Relaxed structures: P-62m Pd2Si(10-10) on Im-3m W(110)

4 cells of Pd2Si(10-10) on 12 of W(110), with [1-210] along [001]; the film is strained by −2.3% and −4.0% in the plane and +4.4% along its normal. The learned potential PET-MAD placed the film on the substrate, for up to three pairs of terminations. DFT then relaxed up to 6 Å on each side of the interface, with the rest of the substrate held and the rest of the film rigid, and the same atoms of each slab alone.

The interface (72 Pd, 36 Si and 72 W atoms), relaxed in r2SCAN+rVV10:
180
Lattice="-3.6475 -5.1584 0 10.9426 -7.7376 0 0 0 43.2" pbc="T T F"
W 5.472 -11.604 7.099
W 1.825 -9.024 7.099
W 4.56 -9.024 7.099
W 7.296 -9.024 7.099
W -1.823 -6.445 7.099
W 0.913 -6.445 7.099
W 3.648 -6.445 7.099
W 6.384 -6.445 7.099
W -2.735 -3.866 7.099
W 0.001 -3.866 7.099
W 2.737 -3.866 7.099
W -0.911 -1.287 7.099
W 3.649 -10.315 9.25
W 6.384 -10.315 9.25
W 0.001 -7.736 9.25
W 2.737 -7.736 9.25
W 5.473 -7.736 9.25
W 8.208 -7.736 9.25
W -3.646 -5.157 9.25
W -0.911 -5.157 9.25
W 1.825 -5.157 9.25
W 4.561 -5.157 9.25
W -1.823 -2.578 9.25
W 0.913 -2.578 9.25
W 4.559 -9.027 11.478
W 7.295 -9.027 11.478
W 0.912 -6.448 11.478
W 3.648 -6.448 11.478
W 6.383 -6.448 11.478
W 9.119 -6.448 11.478
W -2.736 -3.869 11.478
W 0 -3.869 11.478
W 2.736 -3.869 11.478
W 5.471 -3.869 11.478
W -0.912 -1.29 11.478
W 1.824 -1.29 11.478
W 7.293 -12.893 13.716
W 6.381 -10.314 13.713
W 0.004 -7.739 13.716
W 2.739 -7.739 13.713
W 5.471 -7.739 13.711
W 8.209 -7.737 13.721
W -0.914 -5.162 13.704
W 1.825 -5.156 13.717
W 4.56 -5.157 13.721
W 7.294 -5.161 13.718
W -1.822 -2.577 13.717
W 0.912 -2.58 13.713
W 8.199 -11.6 15.947
W 7.298 -9.027 15.943
W 0.921 -6.453 15.949
W 3.647 -6.445 15.943
W 0.014 -3.851 15.919
W 1.818 -1.299 15.93
W 5.472 -11.601 15.963
W 1.829 -9.026 15.962
W 4.553 -9.037 15.952
W 6.383 -6.449 15.951
W 2.732 -3.875 15.958
W -0.915 -1.295 15.956
W -0.897 -5.135 18.011
W 5.446 -7.77 18.134
W 8.19 -7.732 18.122
W 4.572 -5.17 18.121
W 6.392 -10.295 18.167
W 10.912 -7.753 18.194
W 2.752 -7.728 18.166
W 7.285 -5.177 18.218
W 1.807 -5.132 18.182
W -1.79 -2.588 18.175
W 0.921 -2.571 18.182
W 3.645 -2.611 18.195
Si -1.636 -6.217 20.099
Si 7.838 -11.59 20.283
Pd 5.324 -11.494 20.349
Si 4.554 -9.064 20.342
Pd 7.95 -9.134 20.296
Si 1.08 -6.836 20.299
Pd 3.351 -5.893 20.289
Pd -0.14 -4.07 20.271
Pd 6.152 -6.813 20.416
Pd 5.654 -4.001 20.356
Pd 2.656 -3.271 20.761
Pd -0.29 -1.17 20.764
Pd 1.16 -5.413 22.221
Pd -1.825 -3.306 22.229
Pd 6.238 -9.241 22.258
Pd 3.819 -7.537 22.255
Si 0.626 -3.005 22.412
Si 8.722 -8.69 22.53
Si 3.513 -5.009 22.523
Pd 3.726 -10.238 22.575
Pd -1.631 -6.205 22.594
Si 6.059 -6.925 22.72
Pd 6.562 -12.042 22.759
Pd 1.065 -8.155 22.753
Pd 2.367 -3.396 24.284
Pd -0.319 -1.495 24.28
Si 5.573 -10.487 24.363
Si 2.865 -8.574 24.36
Pd 7.854 -7.275 24.379
Si 0.133 -6.591 24.38
Pd 5.134 -5.349 24.375
Si -2.59 -4.667 24.378
Pd -0.259 -4.258 24.411
Pd 7.922 -10.036 24.471
Pd 2.508 -6.208 24.467
Pd 5.19 -8.155 24.556
Pd 6.493 -12.118 25.997
Pd 3.758 -10.183 25.997
Pd 1.022 -8.249 25.997
Pd -1.714 -6.315 25.997
Si 8.787 -8.87 26.369
Si 6.052 -6.936 26.369
Si 3.316 -5.001 26.369
Si 0.581 -3.067 26.369
Pd 6.355 -9.41 26.698
Pd 3.619 -7.476 26.698
Pd 0.884 -5.541 26.698
Pd -1.852 -3.607 26.698
Pd 8.179 -6.829 27.99
Pd 5.443 -4.894 27.99
Pd 2.708 -2.96 27.99
Pd -0.028 -1.026 27.99
Si 6.964 -11.449 28.32
Si 4.228 -9.514 28.32
Si 1.492 -7.58 28.32
Si -1.243 -5.645 28.32
Pd 8.319 -9.536 28.688
Pd 5.583 -7.602 28.688
Pd 2.847 -5.667 28.688
Pd 0.111 -3.733 28.688
Pd 6.007 -9.911 30.265
Pd 3.271 -7.977 30.265
Si 7.415 -7.913 30.268
Pd 9.759 -7.501 30.268
Pd 0.535 -6.042 30.265
Si 4.679 -5.979 30.268
Pd 7.024 -5.567 30.268
Pd -2.2 -4.108 30.265
Si 1.944 -4.045 30.268
Pd 4.288 -3.632 30.268
Si -0.792 -2.11 30.268
Pd 1.553 -1.698 30.268
Pd 8.319 -9.54 31.847
Pd 5.584 -7.606 31.847
Pd 2.848 -5.671 31.847
Pd 0.113 -3.737 31.847
Si 6.967 -11.454 32.192
Si 4.231 -9.52 32.192
Si 1.495 -7.585 32.192
Si -1.24 -5.651 32.192
Pd 8.184 -6.831 32.51
Pd 5.448 -4.897 32.51
Pd 2.712 -2.962 32.51
Pd -0.023 -1.028 32.51
Pd 6.342 -9.435 33.818
Pd 3.607 -7.5 33.818
Pd 0.871 -5.566 33.818
Pd -1.865 -3.631 33.818
Si 8.755 -8.923 34.183
Si 6.02 -6.989 34.183
Si 3.284 -5.054 34.183
Si 0.548 -3.12 34.183
Pd 6.482 -12.14 34.489
Pd 3.746 -10.206 34.489
Pd 1.011 -8.271 34.489
Pd -1.725 -6.337 34.489
Pd 7.757 -7.433 35.822
Pd 5.022 -5.498 35.822
Pd 2.286 -3.564 35.822
Pd -0.449 -1.63 35.822
Si 5.514 -10.609 36.071
Pd 7.834 -10.226 36.14
Si 2.779 -8.674 36.071
Pd 5.099 -8.291 36.14
Si 0.043 -6.74 36.071
Pd 2.363 -6.357 36.14
Si -2.692 -4.806 36.071
Pd -0.373 -4.423 36.14

The strained slab of P-62m Pd2Si(10-10) alone (72 Pd and 36 Si atoms), relaxed in r2SCAN+rVV10:
108
Lattice="-3.6475 -5.1584 0 10.9426 -7.7376 0 0 0 30.24" pbc="T T F"
Pd 8.181 -9.492 7.139
Pd 5.674 -7.718 7.139
Pd 2.712 -5.623 7.14
Pd 0.203 -3.852 7.138
Si 7.121 -11.554 7.612
Si 4.086 -9.407 7.612
Si 1.648 -7.684 7.612
Si -1.389 -5.537 7.612
Pd 8.292 -6.676 7.82
Pd 5.398 -4.968 7.782
Pd 2.819 -2.806 7.82
Pd -0.077 -1.102 7.785
Pd 6.23 -9.591 9.078
Pd 0.759 -5.723 9.077
Pd -1.787 -3.52 9.15
Pd 3.683 -7.391 9.15
Si 8.671 -8.812 9.326
Si 6.15 -7.029 9.325
Si 3.2 -4.944 9.326
Si 0.68 -3.162 9.324
Pd 6.566 -12.234 9.88
Pd 3.627 -10.157 9.881
Pd 1.093 -8.366 9.88
Pd -1.845 -6.287 9.881
Si 5.585 -10.504 11.337
Pd 7.912 -10.018 11.343
Pd 5.267 -8.148 11.343
Si 0.113 -6.636 11.337
Pd 2.44 -6.15 11.343
Pd -0.204 -4.279 11.343
Si 2.907 -8.488 11.44
Pd 7.85 -7.3 11.365
Si -2.564 -4.619 11.44
Pd 2.379 -3.431 11.366
Pd 5.068 -5.431 11.547
Pd -0.403 -1.562 11.548
Pd 6.518 -12.086 12.945
Pd 3.782 -10.152 12.945
Pd 1.046 -8.217 12.945
Pd -1.689 -6.283 12.945
Si 8.812 -8.839 13.317
Si 6.076 -6.904 13.317
Si 3.341 -4.97 13.317
Si 0.605 -3.035 13.317
Pd 6.379 -9.378 13.647
Pd 3.644 -7.444 13.647
Pd 0.908 -5.51 13.647
Pd -1.828 -3.575 13.647
Pd 8.203 -6.797 14.939
Pd 5.468 -4.863 14.939
Pd 2.732 -2.929 14.939
Pd -0.003 -0.994 14.939
Si 6.988 -11.417 15.268
Si 4.252 -9.483 15.268
Si 1.517 -7.548 15.268
Si -1.219 -5.614 15.268
Pd 8.343 -9.505 15.637
Pd 5.607 -7.57 15.637
Pd 2.872 -5.636 15.637
Pd 0.136 -3.701 15.637
Pd 6.031 -9.88 17.213
Pd 3.295 -7.945 17.213
Si 7.439 -7.882 17.216
Pd 9.784 -7.47 17.217
Pd 0.56 -6.011 17.213
Si 4.704 -5.947 17.216
Pd 7.048 -5.535 17.217
Pd -2.176 -4.077 17.213
Si 1.968 -4.013 17.216
Pd 4.313 -3.601 17.217
Si -0.767 -2.079 17.216
Pd 1.577 -1.667 17.217
Pd 8.344 -9.508 18.795
Pd 5.608 -7.574 18.795
Pd 2.873 -5.64 18.795
Pd 0.137 -3.705 18.795
Si 6.991 -11.423 19.14
Si 4.255 -9.488 19.14
Si 1.52 -7.554 19.14
Si -1.216 -5.62 19.14
Pd 8.208 -6.8 19.458
Pd 5.473 -4.865 19.458
Pd 2.737 -2.931 19.458
Pd 0.001 -0.997 19.458
Pd 6.367 -9.403 20.766
Pd 3.631 -7.469 20.766
Pd 0.895 -5.534 20.766
Pd -1.84 -3.6 20.766
Si 8.78 -8.892 21.131
Si 6.044 -6.957 21.131
Si 3.308 -5.023 21.131
Si 0.573 -3.088 21.131
Pd 6.506 -12.108 21.437
Pd 3.771 -10.174 21.437
Pd 1.035 -8.24 21.437
Pd -1.701 -6.305 21.437
Pd 7.782 -7.401 22.77
Pd 5.046 -5.467 22.77
Pd 2.311 -3.532 22.77
Pd -0.425 -1.598 22.77
Si 5.539 -10.577 23.02
Si 2.803 -8.643 23.02
Si 0.068 -6.708 23.02
Si -2.668 -4.774 23.02
Pd 7.859 -10.194 23.089
Pd 5.123 -8.26 23.089
Pd 2.387 -6.325 23.089
Pd -0.348 -4.391 23.089

The interface (72 Pd, 36 Si and 72 W atoms), relaxed in r2SCAN+rVV10:
180
Lattice="-3.6475 -5.1584 0 10.9426 -7.7376 0 0 0 43.2" pbc="T T F"
W 5.472 -11.604 7.043
W 1.825 -9.024 7.043
W 4.56 -9.024 7.043
W 7.296 -9.024 7.043
W -1.823 -6.445 7.043
W 0.913 -6.445 7.043
W 3.648 -6.445 7.043
W 6.384 -6.445 7.043
W -2.735 -3.866 7.043
W 0.001 -3.866 7.043
W 2.737 -3.866 7.043
W -0.911 -1.287 7.043
W 3.649 -10.315 9.194
W 6.384 -10.315 9.194
W 0.001 -7.736 9.194
W 2.737 -7.736 9.194
W 5.473 -7.736 9.194
W 8.208 -7.736 9.194
W -3.646 -5.157 9.194
W -0.911 -5.157 9.194
W 1.825 -5.157 9.194
W 4.561 -5.157 9.194
W -1.823 -2.578 9.194
W 0.913 -2.578 9.194
W 4.559 -9.027 11.422
W 7.295 -9.027 11.422
W 0.912 -6.448 11.422
W 3.648 -6.448 11.422
W 6.383 -6.448 11.422
W 9.119 -6.448 11.422
W -2.736 -3.869 11.422
W 0 -3.869 11.422
W 2.736 -3.869 11.422
W 5.471 -3.869 11.422
W -0.912 -1.29 11.422
W 1.824 -1.29 11.422
W 3.648 -10.313 13.663
W 6.386 -10.32 13.653
W 0.003 -7.736 13.662
W 2.739 -7.732 13.654
W 5.476 -7.738 13.661
W 8.206 -7.735 13.655
W -0.916 -5.157 13.653
W 1.821 -5.154 13.661
W 4.563 -5.154 13.663
W -1.824 -2.579 13.659
W 0.914 -2.579 13.655
W 0 0 13.66
W 1.824 -9.026 15.909
W 4.568 -9.028 15.874
W 7.302 -9.027 15.901
W 0.908 -6.44 15.873
W 3.666 -6.421 15.887
W 6.392 -6.434 15.896
W 9.12 -6.449 15.886
W -2.738 -3.872 15.904
W -0.003 -3.861 15.901
W 2.745 -3.855 15.896
W -0.914 -1.292 15.877
W 1.822 -1.289 15.886
W 2.793 -7.657 18.033
W 6.411 -10.378 18.064
W 3.645 -10.283 18.09
W 5.501 -7.758 18.092
W 0.033 -7.728 18.091
W 8.186 -7.737 18.118
W -0.98 -5.151 18.064
W 1.793 -5.137 18.09
W 0.919 -2.598 18.119
W -1.783 -2.521 18.132
W -0.054 -0.076 18.088
W 4.571 -5.14 18.162
Pd 8.137 -11.698 20.191
Pd 5.126 -9.856 20.337
Si 7.5 -9.31 20.26
Pd 2.005 -8.759 20.296
Si 4.319 -7.627 20.309
Pd 6.361 -6.279 20.322
Pd -0.064 -6.189 20.337
Si 2.306 -6.207 20.308
Si -0.341 -3.768 20.262
Pd 2.889 -3.829 20.319
Pd 9.03 -7.501 20.676
Pd 0.852 -1.721 20.677
Pd 3.957 -6 22.099
Pd 9.388 -9.926 22.203
Si 10.781 -7.958 22.323
Si 7.985 -6.003 22.326
Si 2.614 -2.206 22.326
Pd 6.742 -10.794 22.425
Pd 6.652 -8.07 22.4
Pd -1.488 -4.973 22.423
Pd 1.111 -4.153 22.404
Pd 3.917 -8.755 22.474
Pd 1.376 -6.958 22.475
Si 5.266 -4.153 22.525
Pd 8.946 -7.687 23.915
Pd 6.183 -5.805 23.936
Pd 3.402 -3.837 23.937
Pd 0.706 -1.86 23.915
Si 7.607 -9.596 24.32
Si -0.647 -3.76 24.32
Si 4.857 -7.676 24.378
Si 2.082 -5.712 24.378
Pd 7.872 -12.074 24.678
Pd 5.116 -10.153 24.66
Pd 2.349 -8.279 24.747
Pd -0.342 -6.291 24.659
Pd 9.713 -9.468 25.944
Pd 6.977 -7.534 25.944
Pd 4.241 -5.599 25.944
Pd 1.506 -3.665 25.944
Si 9.409 -6.995 26.273
Si 6.674 -5.061 26.273
Si 3.938 -3.126 26.273
Si 1.202 -1.192 26.273
Pd 7.116 -10.241 26.642
Pd 4.381 -8.307 26.642
Pd 1.645 -6.372 26.642
Pd -1.09 -4.438 26.642
Pd 4.805 -10.616 28.218
Si 8.949 -10.553 28.221
Pd 2.069 -8.682 28.218
Si 6.213 -8.618 28.221
Pd 8.558 -8.206 28.222
Pd -0.667 -6.747 28.218
Si 3.477 -6.684 28.221
Pd 5.822 -6.272 28.222
Pd -3.402 -4.813 28.218
Si 0.742 -4.749 28.221
Pd 3.086 -4.338 28.222
Pd 0.351 -2.403 28.222
Pd 7.115 -10.243 29.798
Pd 4.38 -8.309 29.798
Pd 1.644 -6.375 29.798
Pd -1.092 -4.44 29.798
Si 9.409 -6.996 30.17
Si 6.674 -5.062 30.17
Si 3.938 -3.127 30.17
Si 1.202 -1.193 30.17
Pd 9.712 -9.47 30.499
Pd 6.977 -7.536 30.499
Pd 4.241 -5.601 30.499
Pd 1.506 -3.667 30.499
Pd 7.855 -12.097 31.728
Pd 5.12 -10.163 31.728
Pd 2.384 -8.229 31.728
Pd -0.352 -6.294 31.728
Si 7.587 -9.573 32.081
Si 4.852 -7.639 32.081
Si 2.116 -5.705 32.081
Si -0.62 -3.77 32.081
Pd 8.925 -7.683 32.503
Pd 6.189 -5.748 32.503
Pd 3.453 -3.814 32.503
Pd 0.718 -1.879 32.503
Pd 6.723 -10.796 33.947
Pd 3.988 -8.861 33.947
Pd 1.252 -6.927 33.947
Pd -1.483 -4.992 33.947
Pd 9.376 -9.945 34.138
Pd 6.641 -8.011 34.138
Si 10.764 -7.983 34.134
Pd 3.905 -6.077 34.138
Si 8.029 -6.048 34.134
Pd 1.169 -4.142 34.138
Si 5.293 -4.114 34.134
Si 2.557 -2.179 34.134
Pd 8.982 -7.602 35.721
Pd 6.246 -5.668 35.721
Pd 3.51 -3.733 35.721
Pd 0.775 -1.799 35.721
Si 7.618 -9.531 35.893
Si 4.883 -7.597 35.893
Si 2.147 -5.663 35.893
Si -0.589 -3.728 35.893
Pd 8.039 -11.838 36.189
Pd 5.303 -9.904 36.189
Pd 2.568 -7.97 36.189
Pd -0.168 -6.035 36.189

The strained slab of P-62m Pd2Si(10-10) alone (72 Pd and 36 Si atoms), relaxed in r2SCAN+rVV10:
108
Lattice="-3.6475 -5.1584 0 10.9426 -7.7376 0 0 0 30.24" pbc="T T F"
Pd 8.072 -11.791 7.184
Pd 5.337 -9.857 7.184
Pd 2.601 -7.922 7.184
Pd -0.135 -5.988 7.184
Si 7.652 -9.484 7.42
Si 4.916 -7.55 7.42
Si 2.18 -5.615 7.42
Si -0.555 -3.681 7.42
Pd 9.011 -7.562 7.621
Pd 6.275 -5.628 7.621
Pd 3.539 -3.693 7.621
Pd 0.804 -1.759 7.621
Pd 9.393 -9.922 9.158
Pd 6.658 -7.988 9.158
Si 10.796 -7.939 9.2
Pd 3.922 -6.054 9.158
Si 8.06 -6.005 9.2
Pd 1.186 -4.119 9.158
Si 5.324 -4.071 9.2
Si 2.589 -2.136 9.2
Pd 6.758 -10.748 9.41
Pd 4.022 -8.814 9.41
Pd 1.287 -6.879 9.41
Pd -1.449 -4.945 9.41
Pd 8.926 -7.682 10.802
Pd 6.19 -5.747 10.802
Pd 3.454 -3.813 10.802
Pd 0.719 -1.879 10.802
Si 7.596 -9.563 11.281
Si 4.86 -7.629 11.281
Si 2.125 -5.694 11.281
Si -0.611 -3.76 11.281
Pd 7.843 -12.115 11.618
Pd 5.108 -10.181 11.618
Pd 2.372 -8.246 11.618
Pd -0.364 -6.312 11.618
Pd 9.724 -9.454 12.843
Pd 6.989 -7.519 12.843
Pd 4.253 -5.585 12.843
Pd 1.517 -3.65 12.843
Si 9.421 -6.98 13.173
Si 6.685 -5.046 13.173
Si 3.95 -3.112 13.173
Si 1.214 -1.177 13.173
Pd 7.128 -10.226 13.541
Pd 4.392 -8.292 13.541
Pd 1.657 -6.358 13.541
Pd -1.079 -4.423 13.541
Pd 4.816 -10.601 15.118
Si 8.96 -10.538 15.121
Pd 2.081 -8.667 15.118
Si 6.224 -8.604 15.121
Pd 8.569 -8.192 15.121
Pd -0.655 -6.733 15.118
Si 3.489 -6.669 15.121
Pd 5.833 -6.257 15.121
Pd -3.391 -4.798 15.118
Si 0.753 -4.735 15.121
Pd 3.098 -4.323 15.121
Pd 0.362 -2.388 15.121
Pd 7.127 -10.229 16.698
Pd 4.391 -8.294 16.698
Pd 1.655 -6.36 16.698
Pd -1.08 -4.426 16.698
Si 9.421 -6.981 17.069
Si 6.685 -5.047 17.069
Si 3.949 -3.112 17.069
Si 1.214 -1.178 17.069
Pd 9.724 -9.455 17.399
Pd 6.988 -7.521 17.399
Pd 4.253 -5.587 17.399
Pd 1.517 -3.652 17.399
Pd 7.867 -12.083 18.627
Pd 5.131 -10.148 18.627
Pd 2.396 -8.214 18.627
Pd -0.34 -6.279 18.627
Si 7.599 -9.559 18.98
Si 4.863 -7.624 18.98
Si 2.127 -5.69 18.98
Si -0.608 -3.755 18.98
Pd 8.936 -7.668 19.402
Pd 6.2 -5.734 19.402
Pd 3.465 -3.799 19.402
Pd 0.729 -1.865 19.402
Pd 6.735 -10.781 20.846
Pd 3.999 -8.846 20.846
Pd 1.264 -6.912 20.846
Pd -1.472 -4.978 20.846
Pd 9.388 -9.931 21.038
Pd 6.652 -7.996 21.038
Si 10.776 -7.968 21.033
Pd 3.917 -6.062 21.038
Si 8.04 -6.034 21.033
Pd 1.181 -4.128 21.038
Si 5.305 -4.099 21.033
Si 2.569 -2.165 21.033
Pd 8.993 -7.587 22.62
Pd 6.257 -5.653 22.62
Pd 3.522 -3.719 22.62
Pd 0.786 -1.784 22.62
Si 7.63 -9.517 22.793
Si 4.894 -7.582 22.793
Si 2.159 -5.648 22.793
Si -0.577 -3.713 22.793
Pd 8.05 -11.824 23.088
Pd 5.315 -9.889 23.088
Pd 2.579 -7.955 23.088
Pd -0.156 -6.021 23.088

The interface (72 Pd, 36 Si and 72 W atoms), relaxed in r2SCAN+rVV10:
180
Lattice="-3.6475 -5.1584 0 10.9426 -7.7376 0 0 0 43.2" pbc="T T F"
W 5.472 -11.604 6.983
W 1.825 -9.024 6.983
W 4.56 -9.024 6.983
W 7.296 -9.024 6.983
W -1.823 -6.445 6.983
W 0.913 -6.445 6.983
W 3.648 -6.445 6.983
W 6.384 -6.445 6.983
W -2.735 -3.866 6.983
W 0.001 -3.866 6.983
W 2.737 -3.866 6.983
W -0.911 -1.287 6.983
W 3.649 -10.315 9.134
W 6.384 -10.315 9.134
W 0.001 -7.736 9.134
W 2.737 -7.736 9.134
W 5.473 -7.736 9.134
W 8.208 -7.736 9.134
W -3.646 -5.157 9.134
W -0.911 -5.157 9.134
W 1.825 -5.157 9.134
W 4.561 -5.157 9.134
W -1.823 -2.578 9.134
W 0.913 -2.578 9.134
W 4.559 -9.027 11.362
W 7.295 -9.027 11.362
W 0.912 -6.448 11.362
W 3.648 -6.448 11.362
W 6.383 -6.448 11.362
W 9.119 -6.448 11.362
W -2.736 -3.869 11.362
W 0 -3.869 11.362
W 2.736 -3.869 11.362
W 5.471 -3.869 11.362
W -0.912 -1.29 11.362
W 1.824 -1.29 11.362
W 6.386 -10.323 13.6
W 2.728 -7.737 13.6
W 5.467 -7.743 13.594
W 8.203 -7.741 13.601
W -0.911 -5.156 13.599
W 1.821 -5.154 13.596
W 4.558 -5.163 13.601
W 7.291 -5.164 13.602
W -1.819 -2.58 13.596
W 0.913 -2.578 13.6
W 3.647 -2.58 13.595
W -0.001 -0.001 13.595
W 4.539 -9.056 15.828
W 7.296 -9.036 15.812
W 6.38 -6.452 15.843
W 9.11 -6.465 15.836
W -1.82 -6.442 15.818
W 0.904 -6.443 15.844
W 3.638 -6.45 15.812
W -2.728 -3.874 15.845
W 2.735 -3.867 15.825
W 5.458 -3.883 15.836
W -0.91 -1.289 15.825
W 0.005 -3.861 15.851
W 6.415 -10.334 18.03
W 5.42 -7.809 17.982
W 8.165 -7.772 18.016
W 2.709 -7.713 18.03
W 4.54 -5.21 18.016
W 1.808 -5.096 18.023
W -1.76 -2.573 18.024
W 0.97 -2.497 18.009
W 7.285 -12.878 18.062
W 0.021 -7.741 18.063
W -0.945 -5.206 18.091
W 7.269 -5.196 18.09
Pd 8.873 -6.476 20.173
Si 0.672 -6.114 20.161
Pd 5.526 -4.109 20.172
Si -2.342 -3.983 20.16
Pd 0.126 -3.69 20.168
Si 5.94 -9.269 20.256
Si 3.87 -7.804 20.256
Pd 6.143 -6.787 20.349
Pd 8.276 -9.274 20.353
Pd 3.087 -5.603 20.353
Pd 2.823 -2.888 20.613
Pd -0.018 -0.88 20.612
Pd -1.187 -5.545 21.826
Pd 4.219 -9.505 21.897
Pd 7.092 -11.323 22.03
Pd 1.551 -7.404 22.03
Si 9.191 -8.01 22.291
Si 3.974 -4.32 22.291
Si 1.092 -2.324 22.284
Si 6.597 -6.148 22.532
Pd 6.772 -8.588 22.603
Pd 4.237 -6.793 22.603
Pd 1.446 -4.692 22.558
Pd -1.259 -2.779 22.559
Pd -0.482 -7.352 23.909
Pd -3.124 -5.484 23.91
Pd 5.081 -11.197 23.958
Pd 2.338 -9.26 23.958
Si -0.729 -4.898 24.169
Si 7.573 -10.736 24.287
Si 4.747 -8.759 24.253
Si 1.944 -6.756 24.286
Pd 8.826 -8.773 24.596
Pd 3.375 -4.92 24.596
Pd 0.608 -3.009 24.637
Pd 6.098 -6.851 24.704
Pd 6.63 -11.901 26.202
Pd 3.894 -9.967 26.202
Pd 6.525 -9.153 26.198
Pd 1.159 -8.033 26.202
Pd 3.789 -7.218 26.198
Si 7.933 -7.155 26.201
Pd -1.577 -6.098 26.202
Pd 1.053 -5.284 26.198
Si 5.197 -5.221 26.201
Pd -1.682 -3.35 26.198
Si 2.462 -3.286 26.201
Si -0.274 -1.352 26.201
Pd 8.835 -8.78 27.778
Pd 6.099 -6.846 27.778
Pd 3.364 -4.912 27.778
Pd 0.628 -2.977 27.778
Si 7.482 -10.691 28.15
Si 4.746 -8.757 28.15
Si 2.01 -6.822 28.15
Si -0.725 -4.888 28.15
Pd 5.049 -11.231 28.479
Pd 2.314 -9.296 28.479
Pd -0.422 -7.362 28.479
Pd -3.158 -5.428 28.479
Pd 6.873 -8.65 29.772
Pd 4.138 -6.715 29.772
Pd 1.402 -4.781 29.772
Pd -1.334 -2.847 29.772
Si 9.306 -8.111 30.101
Si 6.57 -6.177 30.101
Si 3.834 -4.242 30.101
Si 1.099 -2.308 30.101
Pd 7.013 -11.357 30.47
Pd 4.277 -9.423 30.47
Pd 1.541 -7.488 30.47
Pd -1.194 -5.554 30.47
Si 6.115 -9.724 32.01
Si 3.379 -7.79 32.01
Pd 8.338 -6.579 32.01
Si 0.643 -5.855 32.01
Pd 5.603 -4.644 32.01
Si -2.092 -3.921 32.01
Pd 2.867 -2.71 32.01
Pd 0.131 -0.775 32.01
Pd 8.458 -9.311 32.058
Pd 5.723 -7.377 32.058
Pd 2.987 -5.442 32.058
Pd 0.251 -3.508 32.058
Pd 6.996 -11.381 33.548
Pd 4.261 -9.447 33.548
Pd 1.525 -7.512 33.548
Pd -1.211 -5.578 33.548
Si 9.305 -8.117 34.028
Si 6.569 -6.183 34.028
Si 3.833 -4.248 34.028
Si 1.098 -2.314 34.028
Pd 6.849 -8.687 34.299
Pd 4.114 -6.753 34.299
Pd 1.378 -4.819 34.299
Pd -1.358 -2.884 34.299
Pd 5.152 -11.095 35.618
Pd 2.416 -9.16 35.618
Pd -0.32 -7.226 35.618
Pd -3.055 -5.292 35.618
Si 7.533 -10.623 35.821
Si 4.798 -8.689 35.821
Si 2.062 -6.754 35.821
Si -0.674 -4.82 35.821
Pd 8.876 -8.723 36.244
Pd 6.14 -6.789 36.244
Pd 3.404 -4.854 36.244
Pd 0.669 -2.92 36.244

The strained slab of P-62m Pd2Si(10-10) alone (72 Pd and 36 Si atoms), relaxed in r2SCAN+rVV10:
108
Lattice="-3.6475 -5.1584 0 10.9426 -7.7376 0 0 0 30.24" pbc="T T F"
Pd 8.327 -9.5 7.141
Pd 5.591 -7.566 7.141
Pd 2.855 -5.631 7.141
Pd 0.12 -3.697 7.142
Si 5.999 -9.89 7.226
Si 3.264 -7.956 7.225
Si 0.528 -6.021 7.228
Si -2.207 -4.087 7.227
Pd 8.25 -6.706 7.504
Pd 5.516 -4.772 7.504
Pd 2.78 -2.838 7.504
Pd 0.043 -0.903 7.503
Pd 6.97 -11.417 8.809
Pd 4.236 -9.482 8.809
Pd 1.501 -7.549 8.809
Pd -1.237 -5.615 8.809
Si 9.233 -8.22 9.123
Si 6.498 -6.284 9.124
Si 3.761 -4.35 9.123
Si 1.025 -2.416 9.123
Pd 6.821 -8.728 9.465
Pd 4.085 -6.794 9.464
Pd 1.348 -4.862 9.466
Pd -1.387 -2.927 9.466
Pd 5.026 -11.266 10.791
Pd 2.291 -9.332 10.792
Pd -0.443 -7.396 10.792
Pd -3.18 -5.461 10.792
Si 7.452 -10.735 11.108
Si 4.717 -8.801 11.108
Si 1.983 -6.867 11.108
Si -0.754 -4.932 11.108
Pd 8.804 -8.825 11.457
Pd 6.067 -6.891 11.458
Pd 3.332 -4.956 11.457
Pd 0.597 -3.022 11.457
Pd 6.602 -11.939 13.04
Pd 3.866 -10.004 13.04
Pd 6.496 -9.19 13.037
Pd 1.131 -8.07 13.04
Pd 3.761 -7.256 13.037
Si 7.905 -7.192 13.04
Pd -1.605 -6.136 13.04
Pd 1.025 -5.321 13.037
Si 5.169 -5.258 13.04
Pd -1.71 -3.387 13.037
Si 2.433 -3.323 13.04
Si -0.302 -1.389 13.04
Pd 8.807 -8.818 14.617
Pd 6.071 -6.883 14.617
Pd 3.336 -4.949 14.617
Pd 0.6 -3.014 14.617
Si 7.453 -10.728 14.988
Si 4.718 -8.794 14.988
Si 1.982 -6.86 14.988
Si -0.753 -4.925 14.988
Pd 5.021 -11.268 15.318
Pd 2.285 -9.334 15.318
Pd -0.45 -7.399 15.318
Pd -3.186 -5.465 15.318
Pd 6.845 -8.687 16.61
Pd 4.109 -6.753 16.61
Pd 1.374 -4.818 16.61
Pd -1.362 -2.884 16.61
Si 9.277 -8.148 16.94
Si 6.542 -6.214 16.94
Si 3.806 -4.279 16.94
Si 1.07 -2.345 16.94
Pd 6.984 -11.394 17.308
Pd 4.249 -9.46 17.308
Pd 1.513 -7.525 17.308
Pd -1.222 -5.591 17.308
Si 6.086 -9.761 18.849
Si 3.351 -7.827 18.849
Pd 8.31 -6.616 18.848
Si 0.615 -5.893 18.849
Pd 5.574 -4.681 18.848
Si -2.121 -3.958 18.849
Pd 2.839 -2.747 18.848
Pd 0.103 -0.813 18.848
Pd 8.43 -9.348 18.896
Pd 5.694 -7.414 18.896
Pd 2.959 -5.479 18.896
Pd 0.223 -3.545 18.896
Pd 6.968 -11.418 20.386
Pd 4.232 -9.484 20.386
Pd 1.497 -7.549 20.386
Pd -1.239 -5.615 20.386
Si 9.276 -8.155 20.866
Si 6.541 -6.22 20.866
Si 3.805 -4.286 20.866
Si 1.069 -2.351 20.866
Pd 6.821 -8.725 21.137
Pd 4.085 -6.79 21.137
Pd 1.35 -4.856 21.137
Pd -1.386 -2.921 21.137
Pd 5.123 -11.132 22.457
Pd 2.388 -9.197 22.457
Pd -0.348 -7.263 22.457
Pd -3.084 -5.329 22.457
Si 7.505 -10.66 22.66
Si 4.769 -8.726 22.66
Si 2.034 -6.791 22.66
Si -0.702 -4.857 22.66
Pd 8.848 -8.76 23.082
Pd 6.112 -6.826 23.082
Pd 3.376 -4.891 23.082
Pd 0.641 -2.957 23.082
